Relaxed point defects in Cu2HgSiSe3S (Cm)

Each is one defect in a periodic cell, named by the atoms that it adds and removes. Nearby atoms may have rearranged, and its site needn't be the most stable one. Unless it was free, the lattice is the bulk crystal's, which may come from another functional.

One interstitial Si atom (Cu12Hg6S6Se18Si7, charge +4), loosely relaxed in r2SCAN:
49
Lattice="3.9569 -8.0505 -5.3687 4.0688 -8.0505 5.3527 -8.0257 -8.0505 0.016" pbc="T T T"
S -0.246 -12.031 -4.198
S 3.713 -8.033 -4.176
Hg -2.127 -15.913 -2.788
Si -1.902 -11.999 -2.796
Si 2.037 -8.081 -2.812
Hg 1.864 -11.966 -2.746
Hg -1.874 -8.055 -2.708
Se 2.069 -18.007 -1.588
Se -1.952 -18.208 -1.408
Se -6.031 -9.909 -1.358
Se 2.058 -6.315 -1.372
Se 1.979 -14.264 -1.341
Se -1.989 -13.759 -1.304
Se -1.963 -10.272 -1.278
Se 2.054 -9.817 -1.271
Se -1.913 -5.828 -1.264
Se 5.952 -13.63 -1.22
Cu -0.078 -14.51 -0.201
Cu 0.018 -22.267 -0.094
Cu 4.046 -18.197 -0.107
Cu 4.079 -10.223 -0.067
Cu -4.035 -10.109 -0.063
Cu -4.016 -13.974 0.002
Cu 3.91 -14.006 0.036
Cu 0.119 -6.133 -0.039
Cu -3.935 -5.888 0.045
Cu 0.035 -9.993 0.067
Cu 0.139 -1.884 0.132
Cu -0.227 -18.105 0.227
Se -3.533 -16.155 1.039
Se 0.374 -20.175 1.131
Se 4.318 -16.124 1.084
S -4.42 -12.015 1.084
Se -3.789 -8.026 1.124
S 3.902 -12.097 1.194
Se 0.163 -4.045 1.166
S -0.049 -16.158 1.269
Se 0.25 -12.078 1.401
S -0.16 -8.086 1.421
Si -1.78 -16.195 2.548
Hg -1.854 -20.197 2.576
Hg -2.642 -12.63 2.586
Si 2.296 -12.179 2.569
Si -6.039 -11.941 2.554
Si 0.098 -10.039 2.554
Si -2.059 -7.928 2.558
Hg 2.752 -7.398 2.65
Se 2.101 -10.156 3.769
Se -1.823 -14.457 4.091

One interstitial Si atom (Cu12Hg6S6Se18Si7, charge +3, atomic moments summing to 0.7 μB), relaxed in r2SCAN:
49
Lattice="3.9569 -8.0505 -5.3687 4.0688 -8.0505 5.3527 -8.0257 -8.0505 0.016" pbc="T T T"
S -0.255 -12.031 -4.206
S 3.724 -8.057 -4.148
Hg -2.109 -15.96 -2.75
Si -1.914 -12.023 -2.802
Hg 1.893 -11.952 -2.779
Si 2.029 -8.072 -2.802
Hg -1.915 -8.049 -2.722
Se 1.95 -17.927 -1.486
Se -1.954 -18.259 -1.387
Se 1.982 -14.245 -1.37
Se -5.984 -9.878 -1.367
Se 2.019 -6.295 -1.367
Se -1.989 -13.778 -1.298
Se -1.965 -10.28 -1.305
Se 2.028 -9.813 -1.266
Se -1.945 -5.835 -1.267
Se 5.98 -13.682 -1.224
Cu 4.028 -18.203 -0.186
Cu -0.034 -14.359 -0.104
Cu 4.062 -10.236 -0.068
Cu -4.016 -10.146 -0.052
Cu 0.009 -22.287 -0.043
Cu -4.038 -14.007 -0.012
Cu 3.919 -14.018 0.019
Cu 0.063 -6.111 -0.003
Cu -3.991 -5.897 0.022
Cu -0.083 -18.073 0.1
Cu 0.003 -9.988 0.099
Cu 0.137 -1.885 0.071
Se 0.355 -20.166 1.137
Se -3.569 -16.165 1.05
Se 4.311 -16.142 1.089
S -4.358 -12.064 1.111
Se -3.821 -8.037 1.122
S -0.079 -16.142 1.24
S 3.879 -12.112 1.191
Se 0.221 -4.016 1.179
Se 0.27 -12.175 1.296
S -0.23 -7.989 1.329
Si -1.798 -16.157 2.535
Si -2.065 -7.914 2.53
Hg -1.882 -20.167 2.577
Hg -2.4 -12.407 2.578
Si 2.266 -12.188 2.569
Si -5.976 -11.988 2.561
Si 0.122 -10.006 2.574
Hg 2.672 -7.6 2.744
Se 2.22 -10.252 3.91
Se -1.883 -14.424 4.06

S in place of one Cu atom (Cu11Hg6S7Se18Si6, charge +3), loosely relaxed in r2SCAN:
48
Lattice="3.9569 -8.0505 -5.3687 4.0688 -8.0505 5.3527 -8.0257 -8.0505 0.016" pbc="T T T"
S -0.293 -12.15 -4.186
S 3.75 -8.318 -4.106
Hg -2.079 -15.991 -2.86
Si -1.904 -12.09 -2.782
Si 2.087 -8.141 -2.796
Hg 1.924 -11.994 -2.748
Hg 1.6 -4.03 -2.471
Se -2.038 -18.27 -1.385
Se 2.076 -14.287 -1.374
Se -1.983 -10.287 -1.388
Se 2.064 -17.871 -1.308
Se -1.964 -13.852 -1.319
Se -5.968 -9.796 -1.267
Se 1.982 -9.849 -1.26
Se 2.075 -6.341 -1.35
Se -1.951 -5.846 -1.321
Se 5.97 -13.76 -1.23
Cu -0.028 -17.959 -0.151
S -0.155 -21.588 -0.066
Cu 0.069 -14.247 -0.056
Cu 0.038 -6.257 -0.057
Cu 4.028 -18.269 0.012
Cu -3.976 -13.989 0.002
Cu -3.95 -10.184 -0.002
Cu 4.01 -10.188 -0.012
Cu -3.964 -6.031 -0.022
Cu 0.004 -2.095 -0.004
Cu 3.966 -14.029 0.087
Cu -0.039 -9.991 0.079
Se 4.342 -16.161 1.144
Se 0.245 -12.145 1.134
Se -3.704 -16.109 1.16
S -0.173 -16.133 1.161
S -4.236 -12.095 1.207
S 3.743 -12.089 1.214
Se -3.692 -8.1 1.189
Se 0.259 -4.179 1.194
S -0.156 -8.078 1.263
Se 0.087 -19.794 1.368
Si -1.842 -16.124 2.527
Hg 2.064 -16.062 2.533
Si -5.923 -11.962 2.525
Hg 2.11 -8.211 2.542
Si 2.036 -12.112 2.554
Hg -2.027 -11.966 2.561
Si -1.878 -8.042 2.591
Se -1.716 -14.3 3.844
Se 2.065 -10.378 4.048

S in place of one Cu atom (Cu11Hg6S7Se18Si6, charge +1), loosely relaxed in r2SCAN:
48
Lattice="3.9569 -8.0505 -5.3687 4.0688 -8.0505 5.3527 -8.0257 -8.0505 0.016" pbc="T T T"
S -3.574 -14.603 -4.738
S -0.28 -12.106 -4.177
S 3.82 -8.367 -3.726
Si -1.922 -12.069 -2.783
Hg 1.942 -12.055 -2.791
Si 1.903 -8.101 -2.736
Hg -1.585 -16.01 -2.467
Se -2.042 -18.349 -1.354
Se 2.038 -17.865 -1.354
Se 2.005 -14.32 -1.377
Se 6.044 -13.712 -1.366
Se -2.011 -10.258 -1.401
Se 1.982 -6.271 -1.366
Se 1.937 -9.873 -1.284
Se -6.024 -9.787 -1.34
Se -1.956 -5.758 -1.338
Se -1.996 -13.778 -1.23
Cu -0.018 -18.113 -0.078
Cu 4.013 -13.965 -0.104
Cu -4.024 -10.155 -0.063
Cu -3.994 -5.916 -0.086
Cu 4.016 -18.239 -0.016
Cu 0.038 -14.301 0.025
Cu -4.081 -14.011 0.001
Cu 3.967 -10.173 -0.033
Cu -0.07 -9.998 0.034
Cu -0.002 -6.17 -0.007
Cu -0.028 -1.851 -0.014
Se -3.758 -16.121 1.139
Se 4.281 -16.098 1.099
S -4.333 -12.066 1.124
S 3.739 -12.09 1.149
Se -3.668 -8.046 1.081
Se 0.204 -4.003 1.086
Se 0.264 -20.197 1.211
S -0.203 -16.239 1.189
Se 0.237 -12.13 1.158
S -0.18 -8.073 1.213
Si -1.921 -16.097 2.491
Si 2.073 -12.027 2.536
Hg -2.14 -11.929 2.455
Si -1.875 -8.032 2.533
Si 2.013 -3.991 2.491
Hg 2.024 -16 2.567
Hg 5.846 -12.036 2.625
Hg 2.034 -7.874 2.66
Se -1.804 -14.235 3.805
Se 2.046 -10.23 3.961

S in place of one Si atom (Cu12Hg6S7Se18Si5, charge +2), loosely relaxed in r2SCAN:
48
Lattice="3.9569 -8.0505 -5.3687 4.0688 -8.0505 5.3527 -8.0257 -8.0505 0.016" pbc="T T T"
S 3.735 -8.076 -4.16
S -0.258 -12.122 -4.148
Hg -2.094 -16.085 -2.76
Si -1.968 -12.072 -2.8
Hg 1.992 -12.013 -2.835
Si 2.052 -8.03 -2.802
S 1.98 -16.006 -2.673
Se -1.998 -18.347 -1.361
Se -1.986 -10.29 -1.378
Se 2.087 -6.22 -1.382
Se -1.991 -13.86 -1.335
Se 6.015 -13.879 -1.335
Se 2.099 -9.836 -1.326
Se -1.968 -5.783 -1.298
Se 1.929 -14.253 -1.216
Se -5.995 -9.799 -1.248
Se 1.99 -17.898 -1.138
Cu 0.064 -10.005 -0.101
Cu 0.095 -6.173 -0.057
Cu -0.02 -22.285 -0.008
Cu 4.009 -18.283 -0.021
Cu -0.04 -18.037 0.024
Cu -3.99 -13.995 0.014
Cu 3.969 -13.991 -0.005
Cu -3.992 -10.185 0.012
Cu 4.059 -10.156 0.011
Cu -4.02 -6.003 0.034
Cu -0.034 -1.935 -0.008
Cu -0.066 -14.175 0.073
S -0.062 -8.102 0.927
Se 0.286 -20.161 1.14
Se 0.293 -4.051 1.145
Se -3.715 -16.107 1.208
S -0.222 -16.119 1.245
Se 4.299 -16.129 1.168
Se 0.268 -12.077 1.185
S 3.796 -12.089 1.206
Se -3.738 -8.087 1.154
S -4.206 -12.102 1.251
Hg 1.914 -7.981 2.471
Hg -1.987 -20.025 2.586
Si -1.906 -16.081 2.607
Hg 2.031 -16.039 2.591
Si -5.913 -12.099 2.587
Si 2.109 -12.062 2.577
Hg -1.993 -12.004 2.661
Se 2.068 -10.255 3.972
Se -1.936 -14.301 4.057

S in place of one Si atom (Cu12Hg6S7Se18Si5, charge +1, atomic moments summing to 0.8 μB), loosely relaxed in r2SCAN:
48
Lattice="3.9569 -8.0505 -5.3687 4.0688 -8.0505 5.3527 -8.0257 -8.0505 0.016" pbc="T T T"
S 3.74 -8.084 -4.171
S -0.258 -12.127 -4.132
Hg -2.079 -16.085 -2.778
Si -1.971 -12.089 -2.791
Hg 2.013 -12.082 -2.826
Si 2.068 -8.044 -2.811
S 1.975 -16.029 -2.633
Se -1.988 -10.304 -1.371
Se 2.111 -9.861 -1.373
Se 2.11 -6.228 -1.412
Se -1.99 -18.347 -1.347
Se -1.981 -13.87 -1.321
Se 6.027 -13.885 -1.344
Se -5.997 -9.809 -1.265
Se -1.972 -5.774 -1.303
Se 1.934 -14.26 -1.182
Se 1.982 -17.896 -1.067
Cu 0.077 -10.01 -0.132
Cu 0.116 -6.127 -0.108
Cu -0.016 -22.285 -0.013
Cu 4.043 -18.282 0.007
Cu -3.992 -13.992 0.02
Cu 3.991 -13.989 0.001
Cu -3.998 -10.179 0.014
Cu 4.051 -10.164 0.01
Cu -4.039 -5.987 0.014
Cu -0.026 -1.935 -0.011
Cu -0.066 -18.035 0.08
Cu -0.064 -14.17 0.094
S -0.03 -8.075 0.853
Se -3.778 -8.073 1.131
Se 0.313 -4.05 1.143
Se 0.281 -20.179 1.16
Se -3.721 -16.111 1.204
Se 4.304 -16.124 1.174
S -4.208 -12.1 1.248
Se 0.246 -12.055 1.196
S 3.775 -12.088 1.203
S -0.224 -16.11 1.268
Hg 1.879 -7.985 2.437
Hg -2.002 -20.036 2.574
Si -1.918 -16.081 2.603
Hg 2.031 -16.045 2.61
Si -5.909 -12.089 2.594
Si 2.088 -12.049 2.576
Hg -2.013 -11.945 2.684
Se -1.952 -14.292 4.031
Se 2.076 -10.243 3.975

Se in place of one Cu atom (Cu11Hg6S6Se19Si6, charge +3), loosely relaxed in r2SCAN:
48
Lattice="3.9569 -8.0505 -5.3687 4.0688 -8.0505 5.3527 -8.0257 -8.0505 0.016" pbc="T T T"
S -0.287 -12.153 -4.185
S 3.766 -8.339 -4.043
Hg -1.995 -16.016 -2.782
Si -1.881 -12.082 -2.758
Hg 1.917 -11.988 -2.769
Si 2.054 -8.127 -2.767
Hg 1.637 -3.99 -2.502
Se -2.032 -18.302 -1.361
Se 2.06 -14.27 -1.379
Se -1.963 -10.28 -1.37
Se 2.058 -6.312 -1.358
Se 2.081 -17.832 -1.293
Se -1.98 -13.848 -1.302
Se 5.884 -13.827 -1.335
Se 1.991 -9.855 -1.259
Se -5.968 -9.768 -1.253
Se -1.959 -5.847 -1.315
Cu -0.009 -17.953 -0.137
Cu 0.06 -14.248 -0.061
Cu 0.031 -6.251 -0.056
Se -0.153 -21.814 -0.015
Cu 4.041 -18.271 0.025
Cu -4.01 -13.997 -0.001
Cu -3.945 -10.188 -0.014
Cu 4.002 -10.198 -0.003
Cu -3.987 -6.024 -0.038
Cu -0.007 -2.072 0.007
Cu 3.942 -14.034 0.082
Cu -0.021 -9.994 0.085
Se 4.338 -16.161 1.149
Se 0.261 -12.149 1.14
Se -3.705 -16.112 1.151
S -0.179 -16.124 1.175
S -4.24 -12.098 1.195
S 3.75 -12.097 1.213
Se -3.692 -8.095 1.171
Se 0.261 -4.16 1.175
S -0.178 -8.074 1.252
Se 0.157 -19.796 1.378
Si -1.86 -16.118 2.526
Hg 2.062 -16.067 2.546
Si -5.926 -11.961 2.512
Hg -2.022 -11.85 2.496
Hg 2.083 -8.248 2.496
Si 2.051 -12.116 2.565
Si -1.886 -8.02 2.587
Se -1.717 -14.24 3.806
Se 2.069 -10.372 4.049

Se in place of one Cu atom (Cu11Hg6S6Se19Si6, charge +1), loosely relaxed in r2SCAN:
48
Lattice="3.9569 -8.0505 -5.3687 4.0688 -8.0505 5.3527 -8.0257 -8.0505 0.016" pbc="T T T"
Se -3.42 -14.489 -4.853
S -0.256 -12.1 -4.164
S 3.772 -8.469 -3.767
Si -1.89 -12.05 -2.762
Hg 1.98 -12.028 -2.775
Si 1.926 -8.143 -2.743
Hg -1.688 -15.985 -2.524
Se -2.056 -18.332 -1.367
Se 1.995 -14.308 -1.379
Se 6.022 -13.7 -1.365
Se -2.017 -10.243 -1.383
Se 2.02 -6.293 -1.39
Se 2.035 -17.846 -1.328
Se -6.02 -9.785 -1.324
Se -1.916 -5.759 -1.338
Se -1.985 -13.767 -1.222
Se 1.89 -9.879 -1.237
Cu -0.039 -18.106 -0.094
Cu 3.998 -13.97 -0.103
Cu -0.054 -1.929 -0.064
Cu 4.017 -18.232 -0.002
Cu 0.036 -14.311 0.02
Cu -4.068 -14.018 0.002
Cu -4.023 -10.153 -0.032
Cu 3.953 -10.167 -0.043
Cu 0.045 -6.216 -0.026
Cu -3.918 -5.917 -0.04
Cu -0.106 -10.039 0.09
Se 4.279 -16.094 1.11
S -4.348 -12.077 1.125
S 3.726 -12.088 1.137
Se -3.68 -8.05 1.115
Se 0.204 -4.059 1.072
Se 0.282 -20.149 1.231
S -0.212 -16.242 1.183
Se -3.77 -16.12 1.153
Se 0.222 -12.17 1.186
S -0.191 -8.086 1.223
Hg -2.172 -11.839 2.424
Si -1.925 -16.111 2.486
Si 2.07 -12.031 2.539
Si -1.881 -8.024 2.547
Si 1.994 -3.981 2.492
Hg 2.018 -15.991 2.56
Hg 5.79 -12.048 2.662
Hg 2.009 -7.863 2.668
Se -1.693 -14.2 3.754
Se 2.024 -10.231 3.95

Se in place of one Hg atom (Cu12Hg5S6Se19Si6, charge +1, atomic moments summing to 0.8 μB), relaxed in r2SCAN:
48
Lattice="3.9569 -8.0505 -5.3687 4.0688 -8.0505 5.3527 -8.0257 -8.0505 0.016" pbc="T T T"
S 3.607 -8.086 -4.159
S -0.249 -12.073 -4.135
Se -1.974 -15.556 -3.091
Si -1.968 -11.997 -2.844
Hg 2.019 -12.043 -2.759
Si 1.973 -8.073 -2.783
Se -1.978 -18.379 -1.406
Se -1.946 -13.876 -1.398
Se 2.012 -6.279 -1.356
Se 2.054 -17.901 -1.297
Se 2.016 -14.321 -1.344
Se 6.011 -13.907 -1.327
Se -2.009 -10.332 -1.281
Se -5.999 -9.824 -1.291
Se 2.014 -9.838 -1.295
Se -1.966 -5.808 -1.294
Cu -0.053 -18.065 -0.081
Cu 4.078 -10.213 -0.092
Cu -0.027 -22.286 -0.004
Cu 4.042 -18.223 0.004
Cu 0.018 -14.25 0.034
Cu -4.014 -14.024 -0.011
Cu 3.985 -14.02 0.02
Cu 0.01 -9.979 0.033
Cu 0.03 -6.166 0.019
Cu -4.028 -5.899 -0.015
Cu -0.003 -1.916 0.017
Cu -4.044 -10.144 0.083
Se 0.261 -20.153 1.144
Se -3.705 -16.143 1.132
S -0.225 -16.175 1.208
Se 4.211 -16.126 1.189
S -4.216 -12.128 1.214
Se 0.272 -12.12 1.168
S 3.798 -12.097 1.189
S -0.188 -8.084 1.23
Se -3.634 -8.021 1.196
Se 0.305 -4.054 1.165
Si -1.911 -16.11 2.562
Hg 1.959 -16.086 2.644
Si -5.903 -12.123 2.603
Hg -2.004 -12.059 2.617
Si 2.115 -12.103 2.552
Hg 6.001 -12.04 2.611
Si -1.829 -8.07 2.626
Hg 2.09 -8.071 2.611
Se -1.952 -14.335 4.014
Se 2.081 -10.331 4.01

Se in place of one Si atom (Cu12Hg6S6Se19Si5, charge +1, atomic moments summing to 0.8 μB), loosely relaxed in r2SCAN:
48
Lattice="3.9569 -8.0505 -5.3687 4.0688 -8.0505 5.3527 -8.0257 -8.0505 0.016" pbc="T T T"
S 3.744 -8.081 -4.168
S -0.23 -12.14 -4.109
Hg -2.051 -16.081 -2.788
Si -1.95 -12.1 -2.789
Hg 2.023 -12.092 -2.769
Si 2.069 -8.042 -2.815
Se -1.998 -18.344 -1.358
Se -1.996 -10.308 -1.375
Se 2.094 -9.844 -1.367
Se 2.085 -6.236 -1.403
Se -1.981 -13.874 -1.313
Se 6.022 -13.869 -1.337
Se -6.021 -9.815 -1.282
Se -1.993 -5.776 -1.322
Se 1.948 -14.187 -1.098
Se 1.98 -17.971 -1.043
Cu 0.053 -10 -0.132
Cu 0.069 -6.114 -0.123
Cu -0.02 -22.288 -0.014
Cu 4.037 -18.287 0.033
Cu -4.006 -13.99 0.008
Cu 4.007 -13.946 0.031
Cu -4.026 -10.214 -0.025
Cu 4.04 -10.164 -0.005
Cu -4.049 -5.97 -0.005
Cu -0.04 -1.933 -0.011
Cu -0.088 -18.047 0.084
Cu -0.079 -14.151 0.131
S -0.023 -8.061 0.883
Se -3.814 -8.092 1.037
Se 0.294 -4.047 1.143
Se 0.299 -20.186 1.159
Se -3.719 -16.109 1.181
Se 4.31 -16.113 1.16
S -4.221 -12.107 1.24
S 3.801 -12.052 1.236
Se 0.247 -12.031 1.207
S -0.226 -16.117 1.265
Hg 1.951 -7.991 2.483
Hg -1.964 -20.054 2.589
Si -1.923 -16.086 2.595
Hg 2.042 -16.055 2.59
Si -5.921 -12.086 2.583
Si 2.099 -12.041 2.577
Se -1.865 -7.996 2.637
Hg -2.026 -11.976 2.667
Se -1.962 -14.298 4.019
Se 2.059 -10.249 3.991

Cu in place of one S atom (Cu13Hg6S5Se18Si6, charge +1), relaxed in r2SCAN:
48
Lattice="3.9569 -8.0505 -5.3687 4.0688 -8.0505 5.3527 -8.0257 -8.0505 0.016" pbc="T T T"
Cu 3.784 -8.077 -4.467
S -0.287 -12.109 -4.134
Hg -2.134 -16.049 -2.871
Si -1.968 -12.074 -2.784
Si 2.157 -8.04 -2.848
Hg 1.91 -12.023 -2.68
Hg 1.896 -4.028 -2.646
Se -2.003 -18.307 -1.373
Se 2.033 -17.865 -1.279
Se 2.017 -14.32 -1.325
Se -2.029 -13.861 -1.327
Se 5.966 -13.831 -1.311
Se -1.948 -10.306 -1.326
Se -5.917 -9.779 -1.259
Se 2.041 -9.799 -1.305
Se 2.007 -6.302 -1.323
Se -1.974 -5.803 -1.308
Cu 0.082 -2.285 -0.302
Cu 0.046 -21.908 -0.25
Cu -0.032 -17.992 -0.016
Cu -0.035 -14.214 -0.036
Cu -4.042 -14.01 0.014
Cu 4.024 -10.196 -0.023
Cu 0.024 -9.976 0.046
Cu -0.012 -6.19 0.029
Cu -3.993 -5.938 0.021
Cu 3.992 -18.212 0.084
Cu 3.958 -14.022 0.086
Cu -3.918 -10.2 0.058
Se 0.219 -20.074 1.24
Se -3.748 -16.133 1.18
S -0.243 -16.101 1.223
Se 4.319 -16.12 1.199
S -4.218 -12.112 1.232
Se 0.285 -12.104 1.161
S 3.805 -12.081 1.232
Se -3.688 -8.061 1.173
Se 0.256 -4.088 1.207
S -0.191 -8.083 1.261
Si -1.932 -16.088 2.556
Hg 1.98 -16.084 2.641
Si -5.906 -12.058 2.576
Si 2.111 -12.083 2.566
Hg -1.977 -12 2.611
Si -1.892 -8.047 2.596
Hg 2.05 -8.024 2.632
Se -1.907 -14.311 4.029
Se 2.029 -10.305 4.037

Cu in place of one S atom (Cu13Hg6S5Se18Si6, charge -1), relaxed in r2SCAN:
48
Lattice="3.9569 -8.0505 -5.3687 4.0688 -8.0505 5.3527 -8.0257 -8.0505 0.016" pbc="T T T"
Cu 3.412 -8.267 -4.645
S -0.298 -12.112 -4.077
Hg -2.492 -15.512 -3.596
Si 1.959 -8.164 -2.962
Si -1.956 -12.056 -2.664
Hg 1.93 -12.003 -2.701
Hg 1.982 -4.045 -2.638
Se -1.992 -18.185 -1.504
Se 2.001 -6.377 -1.409
Se 2.053 -17.884 -1.293
Se 2.068 -14.303 -1.328
Se -1.956 -13.863 -1.284
Se -5.856 -9.772 -1.271
Se 2.024 -9.819 -1.283
Se 6.1 -13.819 -1.162
Se -1.965 -10.26 -1.243
Se -1.968 -5.759 -1.218
Cu 0.176 -2.416 -0.297
Cu -0.061 -18.013 -0.082
Cu -4.04 -14.05 -0.063
Cu 4.103 -10.218 -0.073
Cu 0.204 -22.082 -0.017
Cu 0.045 -14.226 -0.014
Cu 0.051 -6.269 0.006
Cu 3.986 -18.243 0.094
Cu 4 -13.995 0.089
Cu 0.044 -9.956 0.066
Cu -4.047 -5.988 0.086
Cu -3.901 -10.214 0.204
Se -3.767 -16.155 1.187
S -0.269 -16.135 1.181
Se 4.025 -16.126 1.239
S -4.274 -12.189 1.231
Se 0.363 -12.103 1.188
Se 0.293 -20.044 1.258
S 3.838 -12.06 1.267
Se -3.662 -8.075 1.281
S -0.104 -8.1 1.324
Se 0.295 -4.182 1.261
Si -1.931 -16.069 2.543
Hg -1.998 -11.915 2.463
Si 2.148 -12.07 2.62
Si -1.849 -8.042 2.608
Hg 1.832 -16.042 2.695
Si -5.889 -12.041 2.682
Hg 2.102 -7.96 2.738
Se -1.856 -14.221 3.885
Se 2.09 -10.274 4.12

Cu in place of one S atom (Cu13Hg6S5Se18Si6, charge -3), loosely relaxed in r2SCAN:
48
Lattice="3.9569 -8.0505 -5.3687 4.0688 -8.0505 5.3527 -8.0257 -8.0505 0.016" pbc="T T T"
Cu 3.574 -8.3 -4.306
S -0.29 -12.082 -4.079
Hg -2.367 -15.795 -3.118
Si 5.88 -11.854 -2.811
Si 2.018 -8.221 -2.79
Si -1.977 -12.064 -2.701
Hg 1.983 -11.967 -2.705
Se -5.875 -9.908 -1.516
Se -2.122 -18.061 -1.448
Se 2.009 -17.888 -1.36
Se 2.012 -14.325 -1.401
Se 5.888 -13.518 -1.349
Se -2.033 -10.237 -1.324
Se 1.931 -6.361 -1.325
Se -1.964 -5.84 -1.281
Se -2.033 -13.762 -1.18
Se 1.861 -9.871 -1.146
Cu -0.026 -2.147 -0.58
Cu -0.083 -18.135 -0.154
Cu 0.027 -14.311 -0.08
Cu 3.986 -18.261 -0.007
Cu -4.139 -14.01 0.037
Cu 3.945 -14.025 -0.01
Cu -4.032 -10.12 0.043
Cu 3.956 -10.132 0.033
Cu -0.004 -6.209 0.099
Cu -3.98 -5.935 0.103
Cu -0.138 -9.957 0.183
Cu 0.854 -22.426 0.258
Se 0.16 -3.89 1.047
Se 0.335 -20.224 1.141
S -0.191 -16.229 1.074
Se 0.229 -12.224 1.125
Se 4.178 -16.148 1.173
S 3.717 -12.105 1.205
S -4.417 -12.038 1.185
Se -3.669 -8.064 1.229
Se -3.828 -16.076 1.296
S -0.029 -8.063 1.406
Si -1.856 -16.131 2.408
Hg -2.156 -11.955 2.447
Hg 1.964 -16.05 2.539
Hg 6.01 -12.274 2.477
Si -1.813 -8.049 2.507
Si 2.015 -12.148 2.556
Se -1.645 -14.277 3.764
Se 1.863 -10.312 3.788
Hg 3.319 -7.748 4.01

Cu in place of one S atom (Cu13Hg6S5Se18Si6, charge -2, atomic moments summing to 0.7 μB), relaxed in r2SCAN:
48
Lattice="3.9569 -8.0505 -5.3687 4.0688 -8.0505 5.3527 -8.0257 -8.0505 0.016" pbc="T T T"
Cu 3.51 -8.295 -4.339
S -0.288 -12.085 -4.097
Hg -2.422 -15.848 -3.064
Si -2.128 -19.918 -2.806
Si -1.976 -12.069 -2.727
Hg 1.971 -11.991 -2.711
Si 2.033 -8.147 -2.704
Se -5.862 -9.909 -1.504
Se -2.122 -18.078 -1.447
Se 2.009 -14.331 -1.398
Se 2.009 -17.884 -1.349
Se 5.896 -13.51 -1.332
Se -1.99 -10.254 -1.335
Se 1.93 -6.308 -1.29
Se -1.967 -5.851 -1.309
Se -2.043 -13.797 -1.231
Se 1.887 -9.869 -1.159
Cu -0.02 -2.134 -0.583
Cu -0.084 -18.125 -0.157
Cu 0.008 -14.303 -0.104
Cu 3.992 -18.252 -0.006
Cu -4.118 -14.005 0.042
Cu 3.942 -14.04 -0.014
Cu -3.992 -10.134 0.017
Cu 3.964 -10.124 0.039
Cu -0.033 -6.18 0.115
Cu -3.963 -5.94 0.103
Cu -0.102 -9.968 0.198
Cu 0.812 -22.411 0.255
Se 0.163 -3.878 1.049
Se 0.309 -20.23 1.145
S -0.174 -16.219 1.076
Se 0.202 -12.224 1.122
Se 4.265 -16.146 1.178
S 3.706 -12.109 1.185
S -4.387 -12.034 1.189
Se -3.721 -8.073 1.233
Se -3.804 -16.071 1.29
S -0.066 -8.054 1.394
Si -1.837 -16.137 2.415
Hg 5.972 -12.239 2.471
Si 2.01 -12.149 2.541
Hg -2.15 -11.963 2.486
Si -1.846 -8.052 2.506
Hg 1.988 -16.073 2.552
Se -1.644 -14.296 3.799
Se 1.868 -10.317 3.785
Hg 3.318 -7.747 3.961

Cu in place of one Se atom (Cu13Hg6S6Se17Si6, charge +1), relaxed in r2SCAN:
48
Lattice="3.9569 -8.0505 -5.3687 4.0688 -8.0505 5.3527 -8.0257 -8.0505 0.016" pbc="T T T"
S 3.716 -8.068 -4.168
S -0.283 -12.1 -4.134
Hg -2.092 -16.133 -2.794
Si -1.982 -12.084 -2.788
Hg 1.977 -12.096 -2.78
Si 2.054 -7.988 -2.765
Hg 1.955 -4.366 -2.495
Se -1.997 -13.896 -1.35
Se -6.012 -9.871 -1.36
Se -2.014 -18.368 -1.34
Se 2.006 -17.902 -1.317
Se 2.023 -14.342 -1.348
Se 6.049 -13.854 -1.316
Se -1.991 -10.315 -1.332
Se 2.02 -9.826 -1.344
Se -1.988 -5.842 -1.343
Cu 2.051 -6.461 -1.042
Cu 0.019 -1.873 -0.051
Cu 0.038 -22.226 0.026
Cu 4.001 -18.262 -0.022
Cu -0.027 -18.07 0.018
Cu -0.01 -14.24 -0.017
Cu 4.003 -14.005 0.026
Cu 3.986 -10.236 -0.013
Cu -4.023 -10.117 -0.035
Cu 0.014 -9.986 -0.021
Cu -4.02 -5.941 0.009
Cu -3.779 -13.946 0.244
Cu -0.171 -6.094 0.193
Se 0.309 -12.113 1.14
Se 0.318 -3.996 1.127
Se 0.218 -20.148 1.228
Se -3.766 -16.145 1.163
S -0.22 -16.14 1.203
Se 4.319 -16.136 1.158
S -4.236 -12.02 1.219
Se -3.739 -8.057 1.175
S -0.199 -8.097 1.211
S 3.837 -12.11 1.253
Si -1.905 -16.125 2.556
Hg 2.038 -16.128 2.554
Si -5.904 -12.09 2.591
Hg -1.926 -12.085 2.61
Si 2.125 -12.094 2.551
Si -1.921 -8.068 2.567
Hg 2.015 -8.039 2.664
Se -1.93 -14.35 4.017
Se 2.067 -10.329 4.02

Cu in place of one Se atom (Cu13Hg6S6Se17Si6, charge -1), relaxed in r2SCAN:
48
Lattice="3.9569 -8.0505 -5.3687 4.0688 -8.0505 5.3527 -8.0257 -8.0505 0.016" pbc="T T T"
S 3.66 -8.072 -4.107
S -0.302 -12.085 -4.025
Hg -1.612 -15.65 -3.643
Si 2.002 -8.058 -2.783
Si -1.996 -12.075 -2.674
Hg 1.981 -12.118 -2.641
Se -1.985 -18.138 -1.516
Se 2.019 -14.421 -1.39
Se 2.074 -17.842 -1.285
Se -2.033 -13.904 -1.33
Se -6.094 -9.783 -1.311
Se 2.036 -9.835 -1.301
Se 1.971 -6.265 -1.348
Se 6.036 -13.758 -1.23
Se -2.01 -10.255 -1.191
Se -2.062 -5.811 -1.144
Cu -4.157 -10.465 -0.185
Cu -0.048 -18.009 -0.084
Cu -0.013 -14.248 -0.059
Cu 4.114 -10.245 -0.073
Cu -4.04 -14.021 -0.009
Cu 3.946 -14.015 0.012
Cu -4.201 -5.936 0.041
Cu 0.024 -22.265 0.075
Cu 4.002 -18.246 0.089
Cu 0.059 -9.993 0.092
Cu 0.004 -6.199 0.072
Cu -0.067 -1.932 0.092
Cu -3.352 -8.205 0.776
Se -3.717 -16.158 1.144
Se 0.297 -20.092 1.199
S -0.206 -16.141 1.222
Se 4.194 -16.122 1.228
Se 0.285 -12.159 1.192
Se 0.273 -4.057 1.207
S -4.272 -12.15 1.261
S 3.76 -12.108 1.256
S 0.053 -8.095 1.302
Si -1.832 -8.133 2.4
Si -1.914 -16.07 2.534
Hg -1.982 -20.097 2.592
Si 2.068 -12.079 2.632
Si -5.954 -11.997 2.649
Hg -2.03 -11.907 2.592
Hg 1.947 -16.047 2.704
Hg 2.174 -7.935 2.722
Se -2.029 -14.25 3.909
Se 2.045 -10.302 4.067
